Relaxed structures from a DFT study of interstitial H near the interface of SiO2 on Si(001) (model 2)

They can include metastable forms and reference structures, such as a clean host or a free molecule. Learned potentials proposed many of the starting structures, and made any amorphous part.

A periodic cell (H7O84Si167, net moment 1 μB), relaxed in r2SCAN:
258
Lattice="12.1738 0 0 0 12.1738 0 0.0833 -0.0539 29.9199" pbc="T T T"
H 12.109 8.184 0.04
Si 9.125 7.029 0.165
Si 7.024 10.719 0.534
Si 4.093 5.231 0.672
O 8.59 5.464 0.707
Si 0.933 0.401 0.82
O 7.872 7.846 0.763
H 3.526 1.224 1.072
Si 10.087 2.997 1.072
O 3.839 6.781 1.06
Si 11.2 7.76 1.117
O 2.04 11.41 1.134
Si 4.91 1.747 1.211
Si 0.044 4.091 1.23
Si 10.907 11.643 1.255
O 2.976 9.091 1.876
Si 7.311 8.839 1.985
Si 6.141 0.033 2.209
Si 1.14 2.32 2.309
Si 8.742 4.49 2.315
Si 4.717 3.742 2.371
Si 3.533 7.646 2.416
Si 9.914 1.153 2.475
Si 12.07 6.059 2.472
Si 10.98 9.666 2.476
Si 2.507 10.556 2.452
Si 6.715 4.276 3.531
Si 5.577 7.999 3.511
Si 7.921 0.667 3.626
Si 9.022 9.2 3.638
Si 4.343 11.491 3.615
Si 2.953 2.99 3.697
Si 1.801 6.675 3.722
Si 10.253 5.493 3.79
Si 0.633 10.222 3.833
Si 11.634 1.821 3.874
Si 6.113 6.127 4.891
Si 3.677 1.154 4.987
Si 7.297 2.484 4.977
Si 9.638 7.363 5.047
Si 4.93 9.712 5.019
Si 8.486 11.009 5.022
Si 10.949 3.679 5.135
Si 2.389 4.831 5.062
Si 0.041 12.112 5.13
Si 1.212 8.43 5.179
Si 4.288 5.473 6.318
Si 1.889 0.558 6.422
Si 5.486 1.824 6.359
Si 9.102 3.04 6.412
Si 7.85 6.699 6.397
Si 11.496 7.88 6.449
Si 3.098 9.091 6.411
Si 6.699 10.36 6.406
Si 10.332 11.543 6.41
Si 0.603 4.265 6.483
Si 6.093 0.007 7.748
Si 4.877 3.653 7.725
Si 9.735 1.203 7.758
Si 1.246 2.397 7.771
Si 8.496 4.872 7.763
Si 12.143 6.082 7.825
Si 3.675 7.266 7.752
Si 7.277 8.527 7.765
Si 10.934 9.727 7.786
Si 2.478 10.916 7.781
Si 7.922 0.583 9.113
Si 11.581 1.777 9.119
Si 3.063 3.031 9.118
Si 6.686 4.246 9.127
Si 1.832 6.708 9.128
Si 5.464 7.913 9.133
Si 9.104 9.116 9.126
Si 0.617 10.329 9.12
Si 4.289 11.566 9.127
Si 10.315 5.456 9.155
Si 3.666 1.199 10.497
Si 7.289 2.387 10.468
Si 10.943 3.597 10.467
Si 2.442 4.867 10.463
Si 6.098 6.095 10.479
Si 9.726 7.313 10.492
Si 1.223 8.53 10.512
Si 4.869 9.751 10.495
Si 8.527 10.944 10.492
Si 12.193 12.132 10.514
Si 9.117 2.956 11.818
Si 0.601 4.245 11.794
Si 4.273 5.477 11.821
Si 6.697 10.364 11.845
Si 1.858 0.561 11.879
Si 5.484 1.787 11.871
Si 7.911 6.725 11.854
Si 11.544 7.934 11.859
Si 3.043 9.18 11.871
Si 10.363 11.499 11.875
Si 1.25 2.436 13.143
Si 8.502 4.821 13.097
Si 12.123 6.066 13.135
Si 3.687 7.329 13.145
Si 9.712 1.131 13.215
Si 4.905 3.653 13.18
Si 7.353 8.595 13.223
Si 10.98 9.717 13.327
Si 6.035 12.123 13.267
Si 2.43 10.94 13.352
Si 1.802 6.731 14.384
Si 11.6 1.789 14.454
Si 3.083 3.033 14.504
Si 6.742 4.263 14.532
Si 10.272 5.422 14.47
Si 5.519 7.953 14.513
Si 7.871 0.513 14.602
Si 9.137 9.158 14.709
Si 0.6 10.34 14.77
Si 4.268 11.497 14.753
Si 2.542 4.974 15.697
Si 10.973 3.594 15.781
Si 6.354 6.197 15.82
Si 7.4 2.439 15.856
Si 9.403 7.106 15.878
Si 12.152 0.138 16.021
Si 3.668 1.278 15.966
Si 1.16 8.343 15.978
Si 4.86 9.564 16.117
Si 8.489 10.978 16.16
O 7.868 6.649 16.445
Si 0.609 4.477 16.957
Si 4.223 6.026 17.035
Si 11.488 7.282 17.136
Si 5.567 1.982 17.202
Si 9.354 2.595 17.186
Si 10.102 0.267 17.252
Si 1.796 0.903 17.348
Si 3.213 8.218 17.293
Si 6.749 9.95 17.545
O 12.124 5.847 17.611
O 5.313 3.322 18.092
H 2.164 11.947 18.239
O 6.034 0.843 18.256
Si 1.457 2.99 18.515
O 11.34 8.082 18.538
O 9.143 3.366 18.649
Si 4.264 4.394 18.704
O 3.008 8.532 18.901
O 2.886 3.599 19.045
Si 6.027 11.601 19.02
O 9.896 10.157 19.197
Si 7.282 8.383 19.348
O 8.836 7.834 19.429
Si 10.485 11.65 19.409
O 6.255 7.112 19.491
Si 10.242 8.635 19.561
O 4.533 11.374 19.624
O 0.474 2.91 19.806
O 12.058 11.67 19.861
O 4.872 4.929 20.107
Si 8.906 3.206 20.245
O 7.065 11.692 20.269
O 7.889 1.982 20.509
Si 2.947 8.333 20.507
H 7.059 9.192 20.569
O 9.649 0.075 20.667
Si 5.381 6.36 20.65
O 2.326 0.027 20.806
O 1.448 7.915 20.95
Si 8.117 0.469 21.031
O 10.311 2.885 20.975
O 8.25 4.505 20.969
O 4.077 7.268 21.001
O 10.969 8.642 20.996
Si 3.657 11.276 20.973
Si 11.894 2.734 21.213
O 3.253 9.74 21.226
Si 0.75 12.09 21.177
Si 12.204 7.895 21.729
O 0.157 1.288 21.787
O 11.741 6.351 21.808
O 6.319 6.003 21.934
O 4.554 11.74 22.228
O 0.134 3.826 22.315
Si 7.347 4.793 22.295
O 0.657 10.949 22.293
H 7.931 0.353 22.48
O 6.59 3.421 22.741
Si 12.032 5.269 22.956
O 0.121 8.607 23.195
O 8.259 5.221 23.576
Si 12.223 10.187 23.561
O 1.18 5.764 23.726
Si 4.591 0.026 23.769
O 4.961 1.592 23.764
O 10.71 10.728 23.785
O 10.833 5.301 24.029
Si 6.126 2.645 24.086
O 3.132 11.935 24.42
Si 9.438 4.781 24.601
O 5.7 11.41 24.627
O 9.563 3.169 24.723
O 7.345 1.843 24.808
O 8.202 10.649 24.755
O 5.571 6.375 24.911
O 6.322 8.887 24.93
O 0.957 10.493 24.875
Si 9.726 11.088 25.017
O 5.533 3.754 25.094
O 3.239 5.17 25.084
O 9.679 0.53 25.226
Si 1.653 5.382 25.207
Si 6.724 10.4 25.334
Si 8.844 1.905 25.428
Si 4.768 5.099 25.501
Si 2.378 10.988 25.485
O 0.958 3.961 25.611
Si 6.021 7.61 25.85
O 3.311 9.72 25.863
O 9.193 5.442 26.071
O 1.276 6.607 26.203
O 10.292 10.169 26.222
O 2.898 2.459 26.595
O 7.346 7.217 26.695
O 0.434 1.546 26.822
Si 1.354 2.904 26.781
O 4.847 7.926 26.913
O 2.141 11.753 26.886
O 8.761 2.223 27.01
O 6.678 10.528 26.967
O 4.842 5.205 27.116
H 3.595 2.653 27.23
Si 8.292 6.051 27.259
Si 3.724 9.019 27.271
O 12.008 8.493 27.493
Si 1.092 7.432 27.588
Si 11.117 9.866 27.567
Si 0.891 0.223 27.675
O 7.391 4.845 27.914
O 2.42 8.313 27.916
O 11.994 11.2 27.851
O 5.477 2.934 28.078
O 1.094 3.7 28.147
O 5.552 0.306 28.248
Si 5.815 4.52 28.183
O 4.415 10.079 28.297
Si 5.845 10.87 28.346
O 9.274 0.143 28.492
Si 8.891 1.715 28.524
O 9.176 6.686 28.476
O 0.926 6.288 28.741
O 9.991 9.771 28.759
Si 5.889 1.68 29.045
O 1.264 0.739 29.167
O 7.484 1.855 29.309
Si 1.313 4.789 29.299
O 9.904 2.658 29.365
O 5.51 5.12 29.644
Si 9.386 11.086 29.587
O 2.902 4.712 29.696
H 8.259 4.893 29.909

A periodic cell (H7O84Si167, charge -1), relaxed in r2SCAN:
258
Lattice="12.1738 0 0 0 12.1738 0 0.0833 -0.0539 29.9199" pbc="T T T"
H 12.119 8.194 0.067
Si 9.062 6.951 0.235
Si 7.032 10.763 0.539
Si 4.092 5.298 0.598
O 7.854 7.967 0.636
Si 0.927 0.435 0.843
O 8.586 5.627 1.023
Si 10.019 3.032 1.119
H 6.397 3.829 1.077
O 3.737 6.795 1.095
Si 11.166 7.762 1.106
H 3.458 1.118 1.217
Si 4.837 1.649 1.207
Si 0.004 4.091 1.235
O 2.008 11.416 1.164
Si 10.903 11.661 1.28
Si 7.306 8.848 1.931
O 2.969 9.11 1.929
Si 5.129 3.761 2.033
Si 6.144 0.037 2.227
Si 1.166 2.361 2.326
Si 8.715 4.601 2.298
Si 9.909 1.166 2.502
Si 12.065 6.073 2.477
Si 3.503 7.651 2.457
Si 10.989 9.665 2.479
Si 2.498 10.579 2.483
Si 5.579 7.99 3.509
Si 3.101 3.09 3.56
Si 6.762 4.286 3.641
Si 9.022 9.192 3.626
Si 4.343 11.511 3.638
Si 7.917 0.676 3.652
Si 10.291 5.464 3.841
Si 1.784 6.674 3.754
Si 11.655 1.827 3.873
Si 0.623 10.23 3.855
Si 3.665 1.232 4.936
Si 6.116 6.139 4.948
Si 7.312 2.474 5.046
Si 2.408 4.8 5.035
Si 4.928 9.712 5.019
Si 8.484 11.001 5.024
Si 9.635 7.354 5.057
Si 0.045 12.124 5.141
Si 10.985 3.66 5.176
Si 1.206 8.436 5.195
Si 4.269 5.483 6.325
Si 1.913 0.582 6.403
Si 5.467 1.827 6.359
Si 9.128 3.031 6.449
Si 7.855 6.717 6.428
Si 3.097 9.095 6.418
Si 6.695 10.361 6.411
Si 10.331 11.547 6.412
Si 0.636 4.278 6.493
Si 11.487 7.894 6.456
Si 6.083 0.013 7.746
Si 4.879 3.662 7.724
Si 9.745 1.193 7.784
Si 1.254 2.401 7.775
Si 8.501 4.876 7.777
Si 12.137 6.087 7.829
Si 3.667 7.271 7.762
Si 7.279 8.542 7.787
Si 10.931 9.737 7.797
Si 2.48 10.934 7.773
Si 7.914 0.585 9.118
Si 11.594 1.776 9.131
Si 3.067 3.039 9.125
Si 6.685 4.251 9.134
Si 1.823 6.718 9.136
Si 5.459 7.918 9.142
Si 9.105 9.129 9.144
Si 0.623 10.339 9.12
Si 4.287 11.569 9.132
Si 10.316 5.465 9.169
Si 3.668 1.204 10.502
Si 7.287 2.391 10.475
Si 10.944 3.599 10.472
Si 2.438 4.874 10.466
Si 6.097 6.101 10.485
Si 9.721 7.32 10.504
Si 1.22 8.54 10.516
Si 4.866 9.756 10.503
Si 8.523 10.953 10.506
Si 12.199 12.133 10.524
Si 9.117 2.959 11.822
Si 0.599 4.249 11.798
Si 4.271 5.482 11.825
Si 1.863 0.562 11.886
Si 5.484 1.79 11.877
Si 7.906 6.731 11.865
Si 11.541 7.941 11.864
Si 3.04 9.184 11.878
Si 6.693 10.368 11.855
Si 10.364 11.504 11.881
Si 1.249 2.438 13.145
Si 8.499 4.823 13.102
Si 12.122 6.071 13.137
Si 9.712 1.134 13.22
Si 4.902 3.657 13.183
Si 3.685 7.333 13.152
Si 7.348 8.6 13.234
Si 10.977 9.721 13.334
Si 6.033 12.125 13.276
Si 2.431 10.941 13.362
Si 1.798 6.734 14.388
Si 11.601 1.789 14.456
Si 3.08 3.035 14.505
Si 6.74 4.261 14.539
Si 10.271 5.428 14.472
Si 5.515 7.956 14.524
Si 7.872 0.514 14.608
Si 9.136 9.162 14.718
Si 0.597 10.342 14.777
Si 4.267 11.496 14.763
Si 2.54 4.975 15.697
Si 10.975 3.598 15.774
Si 6.353 6.197 15.823
Si 7.398 2.437 15.864
Si 9.401 7.108 15.884
Si 12.148 0.14 16.027
Si 3.664 1.28 15.967
Si 1.155 8.343 15.984
Si 4.857 9.563 16.132
Si 8.49 10.982 16.17
O 7.867 6.648 16.451
Si 0.61 4.474 16.955
Si 4.221 6.024 17.033
Si 11.486 7.277 17.143
Si 5.561 1.978 17.204
Si 9.358 2.606 17.183
Si 10.101 0.278 17.262
Si 3.206 8.21 17.3
Si 1.794 0.901 17.351
O 12.124 5.842 17.612
Si 6.751 9.948 17.554
O 5.317 3.325 18.087
H 2.165 11.945 18.242
O 5.995 0.834 18.267
Si 1.457 2.987 18.513
O 9.163 3.398 18.635
O 11.336 8.063 18.552
Si 4.264 4.392 18.698
O 2.986 8.497 18.91
O 2.889 3.592 19.037
Si 6.014 11.591 19.028
O 9.91 10.159 19.175
Si 7.278 8.385 19.365
Si 10.485 11.654 19.417
O 6.258 7.108 19.51
O 8.834 7.846 19.451
Si 10.245 8.641 19.568
O 4.524 11.329 19.626
O 0.478 2.915 19.805
O 12.055 11.679 19.876
O 4.869 4.921 20.102
Si 8.917 3.211 20.228
O 7.049 11.698 20.278
O 7.899 1.979 20.449
Si 2.928 8.3 20.517
H 7.047 9.197 20.582
O 9.636 0.052 20.678
Si 5.38 6.345 20.661
O 2.332 0.018 20.808
Si 8.109 0.482 21.023
O 10.313 2.859 20.959
O 8.269 4.504 20.965
O 4.074 7.251 21.011
O 1.435 7.867 20.964
O 10.978 8.674 20.998
Si 3.647 11.243 20.977
Si 11.897 2.738 21.212
O 3.212 9.715 21.224
Si 0.756 12.092 21.19
Si 12.188 7.894 21.744
O 0.175 1.3 21.792
O 11.672 6.366 21.817
O 6.315 5.967 21.939
O 4.556 11.676 22.23
O 0.115 3.846 22.302
Si 7.358 4.766 22.296
O 0.665 10.958 22.308
H 7.916 0.405 22.473
O 6.635 3.364 22.7
Si 11.988 5.28 22.96
O 0.12 8.615 23.201
O 8.246 5.199 23.585
Si 12.232 10.194 23.58
O 4.985 1.547 23.708
O 1.127 5.803 23.715
Si 4.606 -0.015 23.766
O 10.724 10.744 23.797
Si 6.138 2.608 24.049
O 10.804 5.282 24.038
O 3.151 11.911 24.429
Si 9.414 4.77 24.633
O 5.72 11.381 24.621
O 9.544 3.157 24.741
O 7.337 1.823 24.818
O 8.216 10.632 24.756
O 3.26 5.231 24.885
O 5.649 6.342 24.928
O 6.337 8.867 24.948
O 0.976 10.487 24.886
O 5.502 3.734 24.995
Si 9.734 11.086 25.034
O 9.672 0.526 25.245
Si 1.685 5.401 25.164
Si 6.742 10.378 25.348
Si 4.754 5.084 25.413
Si 8.831 1.897 25.457
Si 2.4 10.973 25.507
O 1.032 3.966 25.586
Si 6.061 7.586 25.875
O 3.324 9.699 25.879
O 9.188 5.443 26.087
O 1.336 6.604 26.198
O 10.307 10.164 26.227
O 2.93 2.458 26.642
O 7.386 7.245 26.734
O 0.477 1.549 26.807
Si 1.387 2.916 26.783
O 4.848 7.874 26.902
O 2.17 11.749 26.9
O 8.749 2.219 27.032
O 4.678 5.094 27.015
O 6.694 10.526 26.974
H 3.629 2.737 27.246
Si 8.26 6.005 27.294
Si 3.743 8.978 27.281
O 12.031 8.497 27.472
Si 1.103 7.422 27.585
Si 11.14 9.869 27.573
Si 0.918 0.231 27.681
O 7.26 4.798 27.725
O 12.02 11.206 27.833
O 2.434 8.291 27.932
O 1.069 3.713 28.133
Si 5.713 4.556 28.125
O 5.465 0.295 28.172
O 5.371 2.964 28.184
O 4.442 10.027 28.306
Si 5.835 10.881 28.34
O 9.315 0.157 28.505
Si 8.839 1.708 28.554
O 9.133 6.538 28.552
O 0.895 6.284 28.729
O 10.024 9.788 28.767
Si 5.799 1.638 29.042
O 1.268 0.743 29.178
O 7.4 1.729 29.268
Si 1.275 4.788 29.306
O 9.793 2.673 29.43
O 5.368 5.425 29.422
Si 9.405 11.095 29.595
O 2.849 4.711 29.73

A periodic cell (H7O84Si167, charge -1), relaxed in r2SCAN:
258
Lattice="12.1738 0 0 0 12.1738 0 0.0833 -0.0539 29.9199" pbc="T T T"
H 0.031 8.195 0.114
Si 9.112 7.039 0.197
Si 7.023 10.792 0.55
O 7.923 8.095 0.575
Si 4.056 5.252 0.683
Si 0.919 0.421 0.834
H 7.231 3.766 0.794
Si 10.032 3.02 1.041
O 8.563 5.762 0.984
H 3.555 1.23 1.096
O 3.762 6.797 1.064
Si 11.205 7.772 1.115
Si 4.922 1.803 1.24
Si 12.15 4.121 1.246
O 2.026 11.433 1.164
Si 10.886 11.674 1.271
Si 8.259 4.355 1.747
Si 7.337 8.876 1.922
O 2.966 9.111 1.911
Si 6.141 0.086 2.23
Si 1.088 2.345 2.31
Si 4.687 3.782 2.409
Si 3.499 7.648 2.434
Si 9.906 1.195 2.495
Si 11.965 6.06 2.534
Si 10.989 9.677 2.473
Si 2.499 10.577 2.476
Si 5.587 7.991 3.477
Si 6.707 4.27 3.565
Si 9.038 9.169 3.635
Si 4.348 11.508 3.623
Si 7.927 0.671 3.653
Si 2.91 3.009 3.684
Si 10.091 5.379 3.732
Si 1.75 6.674 3.715
Si 0.624 10.238 3.85
Si 11.621 1.834 3.904
Si 6.14 6.139 4.901
Si 3.665 1.176 4.982
Si 7.305 2.485 5.011
Si 9.663 7.293 5.021
Si 4.941 9.708 5.002
Si 8.495 10.988 5.018
Si 10.957 3.715 5.142
Si 2.373 4.845 5.065
Si 0.039 12.124 5.143
Si 1.207 8.434 5.181
Si 4.29 5.482 6.303
Si 1.89 0.568 6.43
Si 5.482 1.831 6.358
Si 9.124 3.042 6.426
Si 7.872 6.717 6.402
Si 11.481 7.889 6.435
Si 3.102 9.094 6.399
Si 6.702 10.357 6.402
Si 10.33 11.543 6.415
Si 0.601 4.266 6.495
Si 6.089 0.009 7.74
Si 4.878 3.664 7.72
Si 3.678 7.271 7.746
Si 9.735 1.201 7.767
Si 1.25 2.405 7.783
Si 8.496 4.877 7.763
Si 12.138 6.093 7.82
Si 7.281 8.532 7.771
Si 10.936 9.729 7.788
Si 2.483 10.919 7.777
Si 7.917 0.584 9.113
Si 11.584 1.777 9.126
Si 3.068 3.038 9.124
Si 6.687 4.252 9.127
Si 1.829 6.715 9.123
Si 5.464 7.918 9.133
Si 9.107 9.124 9.132
Si 0.621 10.334 9.12
Si 4.29 11.569 9.128
Si 10.315 5.463 9.157
Si 3.671 1.204 10.5
Si 7.286 2.39 10.469
Si 10.942 3.601 10.468
Si 2.441 4.876 10.462
Si 6.097 6.1 10.48
Si 9.724 7.317 10.495
Si 1.226 8.535 10.511
Si 4.869 9.754 10.498
Si 8.525 10.948 10.497
Si 12.198 12.135 10.518
Si 9.117 2.959 11.818
Si 0.6 4.25 11.794
Si 4.273 5.482 11.822
Si 6.696 10.366 11.85
Si 1.862 0.567 11.882
Si 5.486 1.79 11.875
Si 7.91 6.729 11.857
Si 11.544 7.938 11.858
Si 3.043 9.184 11.873
Si 10.364 11.503 11.876
Si 1.25 2.441 13.146
Si 8.5 4.823 13.099
Si 12.123 6.07 13.136
Si 3.687 7.333 13.149
Si 9.713 1.135 13.216
Si 4.903 3.657 13.182
Si 7.351 8.598 13.226
Si 10.98 9.72 13.329
Si 6.036 12.125 13.272
Si 2.432 10.944 13.356
Si 1.801 6.735 14.387
Si 11.6 1.793 14.458
Si 3.082 3.037 14.507
Si 6.742 4.264 14.536
Si 10.271 5.425 14.473
Si 5.519 7.955 14.518
Si 7.873 0.514 14.606
Si 9.137 9.161 14.712
Si 0.6 10.345 14.773
Si 4.268 11.499 14.758
Si 2.54 4.978 15.701
Si 10.972 3.598 15.786
Si 6.354 6.199 15.823
Si 7.399 2.44 15.86
Si 9.403 7.109 15.88
Si 12.15 0.141 16.026
Si 3.666 1.282 15.969
Si 1.16 8.347 15.98
Si 4.861 9.566 16.122
Si 8.491 10.98 16.165
O 7.868 6.651 16.449
Si 0.608 4.481 16.963
Si 4.222 6.028 17.037
Si 11.488 7.287 17.136
Si 5.565 1.983 17.204
Si 9.353 2.598 17.191
Si 10.103 0.269 17.261
Si 3.213 8.22 17.296
Si 1.794 0.909 17.353
O 12.123 5.853 17.616
Si 6.751 9.951 17.55
O 5.313 3.324 18.094
H 2.161 11.953 18.245
O 6.025 0.842 18.26
Si 1.456 2.995 18.522
O 11.341 8.092 18.536
O 9.139 3.373 18.651
Si 4.265 4.397 18.706
O 3.01 8.532 18.904
O 2.887 3.602 19.048
Si 6.022 11.6 19.025
O 9.892 10.156 19.21
O 8.84 7.831 19.431
Si 7.287 8.382 19.353
Si 10.482 11.649 19.42
O 6.26 7.112 19.497
Si 10.245 8.634 19.567
O 4.528 11.367 19.625
O 0.477 2.915 19.815
O 12.054 11.663 19.875
O 4.875 4.93 20.108
Si 8.904 3.208 20.248
O 7.061 11.694 20.273
O 7.887 1.982 20.504
Si 2.947 8.329 20.511
H 7.069 9.192 20.574
O 9.643 0.074 20.675
Si 5.386 6.359 20.657
O 2.323 0.022 20.809
O 1.45 7.903 20.948
Si 8.112 0.472 21.038
O 10.31 2.878 20.97
O 8.25 4.505 20.973
O 4.081 7.267 21.003
O 10.976 8.636 20.999
Si 3.655 11.273 20.979
Si 11.892 2.734 21.221
O 3.248 9.736 21.23
Si 0.749 12.084 21.19
Si 12.209 7.886 21.737
O 0.156 1.287 21.79
O 11.741 6.345 21.815
O 6.321 6 21.94
O 4.557 11.738 22.226
O 0.124 3.824 22.324
Si 7.352 4.792 22.308
O 0.661 10.949 22.309
H 7.922 0.359 22.485
O 6.598 3.417 22.744
Si 12.029 5.267 22.973
O 0.137 8.6 23.197
O 8.267 5.228 23.577
Si 12.236 10.178 23.581
O 1.181 5.76 23.729
Si 4.605 0.016 23.773
O 4.968 1.585 23.759
O 10.719 10.705 23.8
O 10.832 5.305 24.04
Si 6.134 2.638 24.091
O 3.153 11.907 24.428
Si 9.434 4.789 24.622
O 5.728 11.404 24.608
O 9.56 3.173 24.71
O 7.356 1.829 24.797
O 8.215 10.64 24.802
O 0.982 10.476 24.885
O 3.275 5.199 25.016
O 5.638 6.354 24.973
O 6.323 8.891 24.975
Si 9.742 11.081 25.038
O 5.539 3.743 25.094
O 9.7 0.53 25.193
Si 1.69 5.377 25.202
Si 8.858 1.9 25.416
Si 6.727 10.405 25.369
Si 4.781 5.09 25.516
Si 2.405 10.966 25.506
O 1.013 3.949 25.61
Si 6.066 7.606 25.903
O 3.332 9.697 25.889
O 9.195 5.447 26.081
O 1.313 6.593 26.207
O 10.325 10.175 26.24
O 2.932 2.473 26.639
O 7.41 7.268 26.733
O 0.473 1.532 26.817
Si 1.38 2.9 26.802
O 4.871 7.899 26.95
O 2.175 11.747 26.896
O 8.788 2.2 26.996
O 6.645 10.58 26.992
O 4.763 5.15 27.127
H 3.617 2.665 27.288
Si 8.307 6.049 27.3
Si 3.74 8.987 27.301
O 12.032 8.479 27.479
Si 1.103 7.409 27.597
Si 11.149 9.852 27.585
Si 0.922 0.215 27.688
O 7.329 4.861 27.826
O 2.434 8.282 27.933
O 12.043 11.178 27.859
O 5.499 2.941 28.128
O 1.073 3.689 28.159
Si 5.793 4.539 28.203
O 5.421 0.311 28.293
O 4.411 10.046 28.335
O 9.336 0.063 28.403
Si 5.806 10.896 28.381
Si 8.922 1.629 28.49
O 9.218 6.626 28.509
O 0.913 6.268 28.74
O 10.039 9.748 28.782
Si 5.891 1.668 29.068
O 1.278 0.74 29.178
O 7.498 1.65 29.239
Si 1.276 4.773 29.324
O 9.952 2.514 29.355
O 5.437 5.2 29.619
Si 9.404 11.071 29.571
O 2.857 4.684 29.742
